Relaxed crystal structures

Rh3HgPbS2 (R-3m), relaxed in r2SCAN:
{"group": "R-3m", "cell": {"a": 5.661, "c": 14.155}, "sites": [["Rh", "9d", 0.5, 0, 0.5], ["Hg", "3b", 0, 0, 0.5], ["Pb", "3a", 0, 0, 0], ["S", "6c", 0, 0, 0.2802]]}

Nd4HgS2 (Cmcm), relaxed in r2SCAN:
{"group": "Cmcm", "cell": {"a": 4.107, "b": 13.423, "c": 14.15}, "sites": [["Nd", "4a", 0, 0, 0], ["Nd", "4c", 0, 0.4375, 0.25], ["Nd", "8f", 0, 0.2684, 0.6163], ["Hg", "4c", 0, 0.1132, 0.25], ["S", "8f", 0, 0.3662, 0.0608]]}

Nd4HgS2 (R-3m), relaxed in r2SCAN:
{"group": "R-3m", "cell": {"a": 4.037, "c": 42.311}, "sites": [["Hg", "3a", 0, 0, 0], ["Nd", "6c", 0, 0, 0.3842], ["Nd", "6c", 0, 0, 0.1286], ["S", "6c", 0, 0, 0.2436]]}

Hg2SeS (P3221), relaxed in r2SCAN:
{"group": "P3_221", "cell": {"a": 4.352, "c": 19.533}, "sites": [["Hg", "6c", 0.7339, -0.004, 0.9185], ["S", "3a", 0.4739, 0, "2/3"], ["Se", "3b", 0.488, 0, "1/6"]]}
